Relaxed surfaces of WZr3Sc4N8 (R-3m)

Miller indices refer to the conventional cell with roughly a = 6.3 Å, c = 15.5 Å. A slab's termination, or an adsorbate's site, needn't be the most stable one. Unless it was free, the lattice is the bulk crystal's, which may come from another functional.

A (01-12) slab (24 N, 12 Sc, 3 W and 9 Zr atoms), relaxed in r2SCAN with the first 16 atoms held:
48
Lattice="6.3389 0 0 0 6.3794 0 0 0 26.2576" pbc="T T F"
N 0 0.112 11.996
N 3.169 0.103 12.007
Sc 1.585 1.696 12.005
Sc 4.754 1.696 12.005
N 0 3.288 12.003
N 3.169 3.279 12.013
Zr 1.585 4.885 12.005
Zr 4.754 4.885 12.005
N 1.596 1.716 14.245
N 4.743 1.716 14.245
Sc 0 0.121 14.253
Sc 3.169 0.121 14.253
Zr 0 3.311 14.253
W 3.169 3.311 14.253
N 1.596 4.905 14.261
N 4.743 4.905 14.261
N 0 0.046 7.406
N 3.169 0.075 7.53
N 0 3.228 7.524
N 3.169 3.224 7.505
Zr 1.558 1.64 7.616
Zr 4.781 1.64 7.616
Sc 1.561 4.853 7.582
Sc 4.778 4.853 7.582
W 0 0.076 9.721
N 1.58 1.684 9.734
N 4.759 1.684 9.734
N 1.579 4.851 9.722
N 4.76 4.851 9.722
Zr 3.169 0.058 9.786
Sc 0 3.294 9.787
Sc 3.169 3.281 9.772
N 0 0.078 16.423
Zr 1.559 1.723 16.501
Zr 4.78 1.723 16.501
N 3.169 3.328 16.488
N 0 3.353 16.538
Sc 1.583 4.908 16.471
Sc 4.756 4.908 16.471
N 3.169 0.126 16.562
W 0 0.257 18.466
Sc 3.169 3.314 18.645
Zr 3.169 0.112 18.699
Sc 0 3.391 18.717
N 1.555 5 18.733
N 4.784 5 18.733
N 1.545 1.723 18.8
N 4.794 1.723 18.8
